Relaxed structures from a DFT study of F on O's site in amorphous Ga-Zn oxide (Ga:Zn = 2:1)

They can include metastable forms and reference structures, such as a clean host or a free molecule. Learned potentials proposed many of the starting structures, and made any amorphous part.

A periodic cell (FGa48O95Zn24, charge +1), relaxed in r2SCAN:
168
Lattice="12.9388 0 0 0 12.9388 0 0 0 12.9388" pbc="T T T"
O 7.418 1.228 0.104
Zn 0.434 2.925 0.069
Ga 5.397 4.412 0.224
O 4.277 8.276 0.204
O 1.316 8.796 0.162
Zn 3.762 12.677 0.47
Ga 9.168 0.86 0.572
O 8.809 4.868 0.564
Zn 10.363 3.652 0.736
Ga 5.169 9.763 0.848
O 6.949 9.328 0.866
O 11.762 10.11 1.047
Ga 4.252 6.74 1.165
Ga 1.011 7.338 1.225
O 5.225 2.949 1.275
O 5.885 5.857 1.299
Ga 9.94 6.196 1.262
O 1.879 12.409 1.366
Ga 6.24 1.433 1.472
O 10.319 1.958 1.598
Ga 10.541 11.547 1.573
O 4.992 0.158 1.819
O 9.734 7.891 1.778
O 0.447 2.487 1.943
O 8.928 12.587 2.06
O 2.641 7.004 2.162
Zn 8.255 9.057 2.248
O 12.058 12.525 2.224
Ga 11.914 1.418 2.338
O 12.537 7.465 2.344
Ga 11.258 8.847 2.349
O 10.725 4.922 2.35
O 4.767 9.854 2.619
O 9.823 10.253 2.736
Ga 0.802 11.915 2.795
O 2.902 4.183 2.864
Zn 6.709 5.458 2.987
Zn 4.461 3.205 3.141
O 7.134 1.461 3.163
Ga 1.195 3.518 3.246
O 1.164 10.092 3.169
Zn 3.046 10.152 3.23
F 5.09 6.919 3.437
Ga 7.851 12.686 3.525
Ga 2.476 5.85 3.602
O 0.749 5.225 3.741
O 8.338 6.128 3.655
Zn 4.733 12.848 3.735
Ga 9.686 4.884 3.875
O 5.964 4.071 4.028
O 7.439 9.004 3.994
Ga 5.903 9.974 4.125
O 6.406 11.747 4.148
O 11.788 1.724 4.157
Zn 12.366 6.555 4.162
O 11.57 9.094 4.244
Zn 9.93 1.728 4.369
O 3.37 11.675 4.351
O 0.849 12.653 4.492
O 4.727 1.724 4.556
O 9.027 3.335 4.601
Zn 9.953 10.07 4.632
Ga 6.558 2.478 4.657
Ga 0.403 9.293 4.707
O 8.982 0.187 4.929
O 1.399 2.731 4.89
O 10.854 5.749 5.05
Zn 7.849 7.439 5.024
Ga 4.792 7.228 5.24
Ga 0.294 1.261 5.282
O 3.211 6.28 5.256
O 0.798 7.573 5.268
O 4.731 9.064 5.3
Ga 2.203 11.79 5.768
O 6.297 6.729 6.07
O 0.941 10.41 6.054
O 9.072 10.636 6.14
Zn 3.705 1.702 6.193
O 7.145 2.235 6.375
O 9.236 7.883 6.443
Ga 9.921 6.175 6.529
O 2.067 0.568 6.617
Zn 8.848 3.232 6.603
Ga 1.151 3.554 6.592
Ga 1.895 6.674 6.591
Ga 9.017 12.414 6.616
O 8.421 5.101 6.758
O 12.726 2.259 6.856
O 0.608 5.279 7.042
O 2.918 3.269 7.058
O 3.46 11.134 7.123
Zn 4.156 9.381 7.176
O 10.589 12.76 7.449
Ga 6.817 5.668 7.478
Ga 9.192 9.396 7.501
O 2.464 8.201 7.556
O 4.838 0.915 7.679
Zn 0.939 9.356 7.651
O 7.545 12.608 7.741
Ga 6.631 1.314 7.877
Ga 11.41 1.469 8.047
O 9.841 2.489 8.004
O 10.698 5.656 8.107
O 3.026 5.804 8.119
O 5.684 4.441 8.231
O 12.776 0.117 8.436
Ga 1.511 0.724 8.402
Ga 3.829 4.186 8.354
O 12.789 7.751 8.38
O 10.683 9.966 8.416
Ga 4.131 12.296 8.351
Ga 12.488 5.97 8.469
O 4.902 8.154 8.486
O 7.721 9.736 8.532
Ga 11.63 11.621 8.682
O 7.615 6.635 8.867
Ga 3.355 7.365 9.061
O 0.156 10.354 9.102
Ga 7.243 11.395 9.148
Zn 6.643 8.255 9.249
Ga 9.341 6.164 9.346
O 1.554 2.263 9.399
O 5.38 11.447 9.433
O 2.652 12.607 9.415
Ga 11.78 8.854 9.463
O 7.058 1.987 9.551
O 11.569 2.097 9.889
Zn 9.7 2.937 9.928
O 10.272 7.636 9.893
Zn 6.043 3.554 10.007
O 4.048 3.34 10.053
O 12.762 5.238 10.14
Zn 1.717 11.009 10.102
Zn 0.088 3.288 10.219
O 10.979 12.149 10.334
O 3.158 9.687 10.395
O 9.128 4.721 10.461
O 2.743 6.866 10.733
O 7.9 12.028 10.697
Ga 2.755 2.255 10.822
O 6.211 9.172 10.942
Ga 4.806 10.379 10.858
Zn 7.74 0.969 11.062
Ga 11.223 0.77 11.293
O 11.872 8.981 11.316
Zn 9.577 11.295 11.344
O 9.585 1.692 11.612
O 1.715 3.627 11.67
O 6.467 4.432 11.679
Ga 10.191 8.066 11.703
Ga 2.35 5.388 11.785
O 0.803 11.34 11.806
Ga 8.077 5.306 11.893
Ga 12.25 5.583 11.92
O 8.283 7.143 11.851
Zn 2.776 8.5 11.878
O 9.192 9.57 12.035
O 2.74 0.895 12.092
Ga 7.515 8.806 12.154
O 12.721 1.133 12.378
O 11.807 3.893 12.423
Ga 12.882 9.9 12.547
O 10.965 6.655 12.64
O 4.618 11.063 12.587
Ga 1.163 12.911 12.659
O 0.899 6.009 12.824
O 3.773 5.311 12.922
O 10.287 12.42 12.863

A periodic cell (FGa48O95Zn24, charge +1), relaxed in HSE06:
168
Lattice="12.9388 0 0 0 12.9388 0 0 0 12.9388" pbc="T T T"
O 7.431 1.219 0.121
Zn 0.43 2.921 0.07
O 1.311 8.778 0.147
Ga 5.401 4.412 0.22
O 4.28 8.275 0.209
O 8.821 4.877 0.549
Zn 3.765 12.676 0.467
Ga 9.176 0.852 0.587
Zn 10.368 3.657 0.747
Ga 5.181 9.755 0.849
O 6.956 9.316 0.859
O 11.767 10.107 1.048
Ga 4.251 6.732 1.149
Ga 9.947 6.2 1.249
Ga 1.013 7.33 1.218
O 5.237 2.947 1.264
O 5.871 5.844 1.308
O 1.878 12.42 1.364
Ga 6.248 1.434 1.477
O 10.335 1.955 1.587
Ga 10.551 11.547 1.582
O 4.987 0.179 1.818
O 9.744 7.885 1.788
O 0.44 2.492 1.949
O 2.644 6.98 2.147
O 8.947 12.601 2.092
Zn 8.261 9.051 2.247
O 12.07 12.522 2.222
Ga 11.919 1.411 2.341
O 10.712 4.932 2.349
O 12.548 7.471 2.34
Ga 11.264 8.846 2.344
O 4.778 9.86 2.617
O 9.828 10.253 2.731
Ga 0.813 11.92 2.798
O 2.897 4.169 2.876
Zn 6.705 5.444 2.994
Zn 4.46 3.191 3.125
O 7.121 1.459 3.178
Ga 1.191 3.518 3.25
O 1.178 10.102 3.171
Zn 3.062 10.161 3.243
F 5.09 6.918 3.442
Ga 7.852 12.694 3.539
Ga 2.481 5.84 3.593
O 0.756 5.227 3.731
O 8.327 6.12 3.668
Zn 4.74 12.843 3.732
Ga 9.689 4.898 3.88
O 5.957 4.051 4.023
O 7.439 9.001 3.992
Ga 5.91 9.969 4.122
O 6.412 11.741 4.141
O 11.788 1.697 4.158
Zn 12.377 6.558 4.162
O 11.585 9.106 4.231
Zn 9.932 1.728 4.376
O 3.367 11.684 4.356
O 0.852 12.656 4.492
O 4.715 1.716 4.564
O 9.067 3.347 4.616
Zn 9.975 10.079 4.627
Ga 6.526 2.463 4.672
Ga 0.411 9.298 4.697
O 8.969 0.2 4.949
O 1.378 2.741 4.896
O 10.85 5.774 5.047
Zn 7.84 7.44 5.031
O 3.202 6.295 5.243
Ga 4.79 7.228 5.237
Ga 0.294 1.261 5.283
O 0.793 7.582 5.275
O 4.74 9.06 5.299
Ga 2.202 11.791 5.77
O 0.949 10.406 6.046
O 6.284 6.724 6.074
O 9.098 10.643 6.139
Zn 3.698 1.696 6.207
O 7.13 2.242 6.382
O 9.23 7.89 6.448
Ga 9.919 6.187 6.528
O 2.059 0.564 6.62
Zn 8.833 3.246 6.607
Ga 1.145 3.55 6.6
Ga 1.891 6.674 6.583
Ga 9.014 12.414 6.624
O 8.422 5.117 6.768
O 12.726 2.253 6.857
O 2.91 3.268 7.061
O 0.614 5.278 7.053
O 3.463 11.138 7.121
Zn 4.144 9.38 7.17
Ga 6.816 5.675 7.482
Ga 9.193 9.405 7.498
O 10.57 12.763 7.477
O 2.454 8.191 7.56
Zn 0.924 9.349 7.641
O 4.837 0.903 7.681
O 7.539 12.608 7.739
Ga 6.625 1.31 7.88
Ga 11.402 1.47 8.047
O 9.846 2.5 8
O 10.695 5.677 8.103
O 3.035 5.8 8.102
O 5.682 4.452 8.235
Ga 3.833 4.185 8.346
O 12.765 0.115 8.421
Ga 1.499 0.717 8.402
O 12.781 7.752 8.387
O 10.678 9.969 8.423
Ga 4.125 12.292 8.355
Ga 12.482 5.975 8.468
O 4.888 8.161 8.491
O 7.716 9.747 8.516
Ga 11.622 11.624 8.696
O 7.612 6.644 8.866
Ga 3.354 7.349 9.05
O 0.152 10.355 9.096
Ga 7.235 11.398 9.143
Zn 6.634 8.268 9.239
Ga 9.336 6.173 9.341
O 1.551 2.251 9.4
O 5.377 11.452 9.439
O 2.641 12.601 9.404
Ga 11.778 8.86 9.463
O 7.037 1.974 9.557
O 11.572 2.096 9.885
Zn 9.707 2.941 9.927
O 10.274 7.634 9.891
O 4.039 3.335 10.041
Zn 6.033 3.551 10.008
O 12.75 5.236 10.135
Zn 1.711 11.006 10.111
Zn 0.093 3.288 10.211
O 9.12 4.726 10.448
O 3.164 9.707 10.417
O 10.991 12.147 10.352
O 2.747 6.855 10.723
O 7.901 12.026 10.684
Ga 2.751 2.256 10.817
O 6.216 9.177 10.942
Ga 4.813 10.385 10.867
Zn 7.74 0.962 11.069
Ga 11.226 0.777 11.287
O 11.871 8.984 11.312
Zn 9.569 11.301 11.354
O 9.586 1.68 11.604
O 1.715 3.628 11.664
O 6.472 4.432 11.68
Ga 10.194 8.066 11.693
Ga 2.35 5.386 11.781
O 8.284 7.14 11.847
O 0.807 11.334 11.819
Ga 8.081 5.306 11.885
Ga 12.252 5.581 11.916
Zn 2.784 8.493 11.872
O 9.191 9.562 12.021
O 2.737 0.893 12.081
Ga 7.52 8.801 12.148
O 12.725 1.129 12.369
O 11.812 3.9 12.43
Ga 12.882 9.893 12.548
O 10.97 6.658 12.63
O 4.637 11.062 12.597
Ga 1.165 12.91 12.655
O 0.901 6.007 12.814
O 3.78 5.308 12.905
O 10.275 12.41 12.879

A periodic cell (FGa48O95Zn24, charge -1), relaxed in r2SCAN:
168
Lattice="12.9388 0 0 0 12.9388 0 0 0 12.9388" pbc="T T T"
O 10.068 12.49 0.033
O 7.29 1.307 0.142
Zn 0.413 2.896 0.113
Zn 10.068 3.307 0.142
O 4.353 8.166 0.203
O 1.38 8.762 0.198
Zn 3.675 12.599 0.438
O 8.887 4.815 0.517
Ga 5.167 9.694 0.847
Ga 8.854 0.74 0.881
O 6.956 9.279 0.909
Ga 5.678 1.777 1.036
Ga 4.31 6.592 1.112
O 11.756 10.112 1.063
Ga 10.107 6.065 1.227
Ga 1.07 7.258 1.212
O 5.788 5.494 1.318
O 1.765 12.357 1.448
O 10.097 1.976 1.624
Ga 10.486 11.518 1.602
O 4.926 0.229 1.723
O 9.806 7.807 1.703
O 0.394 2.432 1.978
O 2.709 6.881 2.117
O 8.767 12.416 2.213
Ga 11.753 1.475 2.304
O 12.618 7.481 2.346
Zn 8.302 8.913 2.263
O 11.939 12.558 2.277
Ga 11.28 8.812 2.363
O 10.872 4.998 2.462
O 4.705 9.908 2.593
O 9.835 10.166 2.735
Zn 4.732 3.197 2.831
O 3.01 4.027 2.901
Ga 0.694 11.98 2.908
Zn 6.788 5.383 2.97
Zn 2.977 10.298 3.144
Ga 1.259 3.443 3.223
O 1.098 10.146 3.212
F 5.21 6.936 3.366
O 7.435 1.542 3.454
Ga 2.598 5.73 3.56
Zn 4.666 12.933 3.65
O 0.851 5.179 3.681
O 8.348 6.184 3.665
Ga 7.749 12.675 3.719
Ga 9.766 4.99 3.902
Zn 9.493 1.806 4.01
O 7.432 9.03 3.985
O 11.486 1.79 4.099
O 5.942 4.094 4.075
Zn 12.442 6.488 4.106
Ga 5.868 9.965 4.087
O 6.259 11.755 4.207
O 3.181 11.856 4.235
O 11.581 9.108 4.264
O 4.766 1.696 4.624
Zn 9.984 10.14 4.638
O 0.652 12.712 4.623
O 9.129 3.507 4.707
Ga 0.412 9.293 4.741
Ga 6.505 2.491 4.751
O 1.254 2.675 4.88
O 9.095 0.097 4.965
O 10.91 5.873 5.097
Zn 7.887 7.488 5.051
Ga 12.887 1.354 5.198
O 3.264 6.277 5.199
Ga 4.857 7.194 5.172
O 4.733 9.024 5.246
O 0.813 7.565 5.274
Ga 2.175 11.875 5.788
O 6.342 6.75 6.072
O 0.969 10.429 6.08
O 9.151 10.651 6.197
Zn 3.75 1.691 6.251
O 7.184 2.317 6.456
O 9.237 7.905 6.519
Zn 8.935 3.257 6.615
Ga 1.141 3.512 6.566
Ga 9.975 6.214 6.582
Ga 1.943 6.691 6.554
Ga 9.118 12.447 6.673
O 2.206 0.545 6.774
O 12.67 2.263 6.864
O 8.498 5.133 6.904
O 2.907 3.298 7.033
O 0.64 5.261 7.023
O 3.619 11.167 6.961
Zn 4.182 9.383 7.109
Ga 6.842 5.688 7.493
O 2.477 8.269 7.518
O 10.682 12.758 7.545
Ga 9.248 9.428 7.563
Zn 0.936 9.382 7.68
O 4.901 0.942 7.77
O 7.627 12.667 7.789
Ga 6.691 1.375 7.936
O 9.874 2.463 8.038
O 3.047 5.91 8.022
Ga 11.471 1.474 8.129
O 5.669 4.467 8.158
O 10.764 5.692 8.159
Ga 3.802 4.275 8.309
Ga 4.194 12.264 8.29
O 12.836 7.741 8.443
Ga 12.572 5.942 8.482
O 4.927 8.203 8.466
O 10.729 10.002 8.493
O 12.863 0.153 8.584
Ga 1.646 0.669 8.558
O 7.783 9.789 8.599
Ga 11.696 11.654 8.805
O 7.602 6.662 8.913
Ga 3.355 7.451 9.037
Zn 6.662 8.305 9.243
O 0.182 10.345 9.17
Ga 7.286 11.459 9.185
Ga 9.35 6.202 9.341
O 5.421 11.407 9.416
O 2.746 12.396 9.418
Ga 11.8 8.841 9.509
O 1.847 2.143 9.601
O 7.065 2.092 9.6
O 11.656 2.163 9.936
Zn 9.719 3.026 9.874
O 10.248 7.691 9.907
Zn 5.954 3.628 10.003
O 3.955 3.705 10.069
O 12.901 5.152 10.126
Zn 0.339 3.167 10.225
Zn 1.754 10.939 10.197
O 3.191 9.583 10.394
O 10.969 12.22 10.433
O 9.197 4.791 10.497
O 2.714 6.862 10.669
O 7.894 12.151 10.734
Ga 4.813 10.358 10.836
O 6.239 9.178 10.962
Zn 7.686 1.104 11.15
Ga 3.097 2.323 11.151
Ga 11.171 0.878 11.337
O 11.899 8.942 11.364
Zn 9.532 11.366 11.407
O 9.586 1.913 11.602
O 6.474 4.591 11.6
Ga 2.346 5.344 11.669
Ga 10.199 8.065 11.744
O 1.74 3.566 11.775
O 0.779 11.293 11.849
Ga 8.077 5.363 11.907
Ga 12.283 5.507 11.876
O 8.328 7.187 11.912
Zn 2.828 8.415 11.903
O 2.613 0.735 12.124
O 9.215 9.608 12.05
Ga 7.542 8.84 12.178
O 4.694 2.459 12.327
O 11.803 3.858 12.449
O 12.587 1.095 12.537
O 11.014 6.604 12.577
Ga 12.912 9.843 12.607
O 4.578 10.978 12.584
Ga 1.054 12.87 12.735
O 3.75 5.294 12.817
O 0.92 5.987 12.77
Ga 5.245 4.178 12.931

A periodic cell (FGa48O95Zn24, charge -1), relaxed in HSE06:
168
Lattice="12.9388 0 0 0 12.9388 0 0 0 12.9388" pbc="T T T"
O 7.305 1.294 0.148
Zn 0.406 2.897 0.11
Zn 10.069 3.299 0.14
O 10.049 12.469 0.058
O 4.351 8.171 0.214
O 1.369 8.746 0.183
Zn 3.68 12.604 0.436
O 8.896 4.819 0.496
Ga 8.855 0.725 0.904
O 6.962 9.271 0.899
Ga 5.179 9.691 0.852
Ga 5.69 1.78 1.029
Ga 4.306 6.591 1.103
O 11.759 10.105 1.064
Ga 10.103 6.068 1.218
Ga 1.066 7.255 1.207
O 5.77 5.486 1.321
O 1.764 12.369 1.448
O 10.107 1.966 1.61
Ga 10.497 11.514 1.613
O 4.921 0.249 1.723
O 9.809 7.802 1.712
O 0.381 2.441 1.98
O 2.704 6.864 2.105
Ga 11.752 1.469 2.306
O 12.622 7.483 2.343
Zn 8.306 8.92 2.262
O 8.783 12.427 2.253
O 11.95 12.556 2.273
Ga 11.281 8.808 2.358
O 10.854 5.002 2.454
O 4.717 9.908 2.595
O 9.843 10.165 2.736
Zn 4.724 3.197 2.847
O 2.999 4.027 2.903
Ga 0.702 11.983 2.908
Zn 6.781 5.365 2.969
Ga 1.252 3.447 3.221
O 1.113 10.154 3.214
Zn 2.993 10.309 3.157
F 5.203 6.934 3.37
O 7.436 1.545 3.479
Ga 2.592 5.728 3.555
Zn 4.673 12.936 3.65
O 0.85 5.18 3.679
O 8.337 6.17 3.669
Ga 7.75 12.683 3.742
Ga 9.766 4.997 3.902
Zn 9.497 1.804 4.038
O 7.429 9.027 3.983
O 11.489 1.762 4.098
O 5.942 4.085 4.087
Zn 12.447 6.494 4.109
Ga 5.873 9.963 4.089
O 6.265 11.751 4.206
O 3.189 11.86 4.249
O 11.596 9.113 4.253
O 4.764 1.694 4.633
Zn 10.009 10.142 4.64
O 0.659 12.714 4.619
O 9.167 3.511 4.721
Ga 0.422 9.295 4.73
Ga 6.495 2.486 4.765
O 1.241 2.687 4.877
O 9.079 0.108 4.996
Zn 7.875 7.482 5.048
O 10.901 5.895 5.09
Ga 12.895 1.352 5.194
O 3.256 6.287 5.188
Ga 4.852 7.194 5.168
O 4.741 9.021 5.25
O 0.816 7.572 5.276
Ga 2.178 11.872 5.793
O 6.328 6.749 6.074
O 0.975 10.423 6.072
O 9.175 10.654 6.2
Zn 3.747 1.683 6.263
O 7.174 2.321 6.468
Ga 1.941 6.686 6.548
O 9.232 7.912 6.518
Zn 8.92 3.27 6.624
Ga 1.139 3.511 6.564
Ga 9.971 6.226 6.575
Ga 9.119 12.441 6.689
O 2.202 0.536 6.778
O 12.678 2.256 6.858
O 8.495 5.15 6.901
O 2.901 3.296 7.032
O 0.643 5.259 7.032
O 3.61 11.161 6.975
Zn 4.168 9.375 7.108
Ga 6.841 5.696 7.492
O 2.466 8.252 7.525
Ga 9.247 9.432 7.563
O 10.671 12.76 7.569
Zn 0.923 9.373 7.671
O 4.905 0.922 7.766
O 7.625 12.662 7.793
Ga 6.687 1.365 7.94
O 9.89 2.478 8.033
O 3.055 5.896 8.007
Ga 11.472 1.476 8.121
O 10.758 5.71 8.149
O 5.672 4.478 8.16
Ga 3.81 4.266 8.3
Ga 4.188 12.258 8.299
O 12.821 7.745 8.441
Ga 12.562 5.949 8.478
O 4.91 8.204 8.477
O 10.722 10.005 8.501
O 12.858 0.152 8.573
Ga 1.639 0.668 8.558
O 7.776 9.795 8.584
Ga 11.692 11.657 8.817
O 7.602 6.673 8.903
Ga 3.353 7.424 9.026
Zn 6.651 8.313 9.237
O 0.178 10.347 9.164
Ga 7.279 11.456 9.184
Ga 9.344 6.212 9.333
O 5.419 11.411 9.425
O 2.738 12.4 9.413
Ga 11.797 8.847 9.509
O 1.843 2.138 9.602
O 7.05 2.074 9.602
O 11.67 2.165 9.922
Zn 9.74 3.035 9.871
O 10.251 7.688 9.904
Zn 5.955 3.621 10.003
O 3.96 3.678 10.049
O 12.886 5.161 10.12
Zn 0.347 3.18 10.214
Zn 1.749 10.943 10.204
O 3.195 9.61 10.421
O 10.982 12.222 10.448
O 9.185 4.798 10.478
O 2.711 6.857 10.66
O 7.901 12.142 10.722
Ga 4.82 10.365 10.849
O 6.242 9.182 10.964
Ga 3.094 2.325 11.149
Zn 7.701 1.092 11.15
Ga 11.188 0.893 11.315
O 11.896 8.945 11.359
Zn 9.532 11.372 11.42
O 9.601 1.908 11.584
O 6.476 4.591 11.6
Ga 2.338 5.351 11.675
Ga 10.199 8.063 11.733
O 1.741 3.574 11.768
Ga 8.078 5.364 11.894
Ga 12.277 5.508 11.872
O 8.327 7.184 11.904
Zn 2.835 8.414 11.899
O 0.779 11.29 11.863
O 9.215 9.598 12.036
O 2.612 0.737 12.121
Ga 7.547 8.835 12.172
O 4.688 2.468 12.329
O 11.803 3.862 12.44
O 12.595 1.092 12.523
O 11.013 6.607 12.572
Ga 12.908 9.838 12.606
O 4.601 10.981 12.597
Ga 1.058 12.87 12.734
O 3.754 5.304 12.799
O 0.913 5.987 12.766
Ga 5.242 4.182 12.923

A periodic cell (Ga48O96Zn24), relaxed in r2SCAN:
168
Lattice="12.9388 0 0 0 12.9388 0 0 0 12.9388" pbc="T T T"
O 7.435 1.226 0.11
Zn 0.469 2.942 0.093
Ga 5.452 4.503 0.244
O 3.804 5.367 0.157
O 1.28 8.792 0.157
O 4.306 8.283 0.286
O 8.858 4.855 0.516
Zn 3.773 12.695 0.484
Ga 9.185 0.871 0.578
Zn 10.394 3.649 0.72
Ga 5.178 9.796 0.85
O 6.965 9.388 0.861
O 11.747 10.112 1.053
O 6.101 5.959 1.171
O 5.294 3.014 1.283
Ga 9.945 6.194 1.251
Ga 0.97 7.347 1.254
Ga 4.37 6.812 1.392
O 1.888 12.419 1.369
Ga 6.261 1.476 1.476
O 10.343 1.964 1.597
Ga 10.55 11.553 1.581
O 4.999 0.211 1.824
O 9.712 7.89 1.762
O 0.447 2.52 1.968
O 8.952 12.606 2.072
O 2.552 7.071 2.155
Zn 8.235 9.04 2.25
O 12.077 12.527 2.229
O 10.711 4.918 2.349
Ga 11.933 1.424 2.35
O 12.475 7.458 2.359
Ga 11.228 8.851 2.36
O 4.779 9.908 2.617
O 9.789 10.259 2.726
O 2.931 4.143 2.846
Ga 0.828 11.915 2.809
Zn 6.596 5.539 3.004
O 7.157 1.46 3.168
Zn 4.508 3.223 3.152
O 1.171 10.092 3.193
Ga 1.221 3.566 3.26
O 4.784 6.586 3.292
Zn 3.057 10.096 3.278
Ga 7.86 12.687 3.526
Ga 2.662 5.862 3.559
O 8.3 6.132 3.659
Zn 4.733 12.855 3.734
O 0.861 5.278 3.762
Ga 9.651 4.9 3.864
O 7.415 8.998 3.99
O 6.011 4.054 4.051
Ga 5.893 9.987 4.13
O 11.786 1.712 4.17
Zn 12.418 6.526 4.176
O 11.553 9.173 4.238
O 6.414 11.757 4.16
O 3.363 11.682 4.334
Zn 9.93 1.736 4.378
O 0.863 12.667 4.501
O 4.75 1.716 4.58
O 9.035 3.341 4.616
Zn 9.925 10.108 4.625
Ga 6.586 2.466 4.673
Ga 0.377 9.318 4.729
O 8.995 0.181 4.933
O 1.396 2.743 4.898
O 10.847 5.76 5.026
Ga 4.776 7.172 5.037
Zn 7.829 7.437 5.028
O 4.682 9.028 5.222
Ga 0.299 1.272 5.287
O 3.164 6.276 5.327
O 0.708 7.62 5.365
Ga 2.222 11.792 5.775
O 6.244 6.766 6.03
O 0.941 10.437 6.072
O 9.052 10.646 6.147
Zn 3.718 1.711 6.208
O 7.171 2.214 6.391
O 9.227 7.896 6.437
Ga 9.914 6.186 6.505
O 2.092 0.562 6.64
Zn 8.846 3.258 6.619
Ga 1.157 3.571 6.589
Ga 1.871 6.688 6.606
Ga 9.013 12.423 6.627
O 8.399 5.125 6.74
O 12.738 2.264 6.864
O 0.588 5.28 7.046
O 2.912 3.265 7.083
Zn 4.146 9.3 7.119
O 3.509 11.097 7.088
Ga 6.778 5.704 7.432
Ga 9.183 9.4 7.503
O 10.585 12.774 7.46
O 2.448 8.201 7.6
Zn 0.921 9.349 7.647
O 4.841 0.896 7.69
O 7.545 12.602 7.756
Ga 6.63 1.306 7.889
O 9.859 2.516 8.008
Ga 11.419 1.482 8.051
O 10.68 5.67 8.088
O 5.67 4.462 8.209
O 2.963 5.797 8.201
Ga 4.136 12.261 8.334
O 12.782 0.124 8.429
Ga 1.525 0.718 8.425
Ga 3.816 4.206 8.372
O 12.781 7.749 8.405
O 10.678 9.98 8.408
Ga 12.471 5.968 8.466
O 4.881 8.151 8.511
O 7.719 9.735 8.546
Ga 11.634 11.631 8.686
O 7.594 6.65 8.834
Ga 3.338 7.364 9.112
O 0.148 10.356 9.104
Ga 7.242 11.392 9.166
Ga 9.317 6.177 9.32
Zn 6.623 8.258 9.258
O 5.38 11.444 9.447
O 2.653 12.556 9.4
O 1.559 2.24 9.451
Ga 11.765 8.862 9.462
O 7.066 1.993 9.552
O 11.581 2.102 9.893
Zn 9.722 2.962 9.936
O 10.252 7.647 9.876
O 4.072 3.328 10.049
Zn 6.057 3.573 9.985
O 12.734 5.228 10.132
Zn 1.714 10.976 10.12
Zn 0.104 3.294 10.245
O 10.984 12.162 10.338
O 9.113 4.736 10.44
O 3.147 9.664 10.448
O 7.911 12.043 10.702
O 2.796 6.856 10.811
Ga 2.78 2.281 10.854
Ga 4.793 10.378 10.866
O 6.204 9.177 10.952
Zn 7.752 0.986 11.067
Ga 11.238 0.781 11.3
O 11.845 9.003 11.311
Zn 9.586 11.302 11.351
O 9.6 1.706 11.618
O 6.466 4.446 11.649
O 1.77 3.654 11.719
Ga 10.176 8.064 11.691
O 8.287 7.157 11.833
O 0.787 11.35 11.809
Ga 8.067 5.321 11.889
Ga 2.415 5.415 11.922
Ga 12.264 5.589 11.915
Zn 2.815 8.477 11.967
O 9.185 9.577 12.021
O 2.752 0.894 12.095
Ga 7.51 8.811 12.163
O 12.738 1.15 12.385
O 11.839 3.887 12.407
Ga 12.866 9.904 12.547
O 10.973 6.662 12.628
O 4.623 11.091 12.586
Ga 1.172 12.915 12.661
O 0.885 6.009 12.848
O 10.3 12.429 12.867
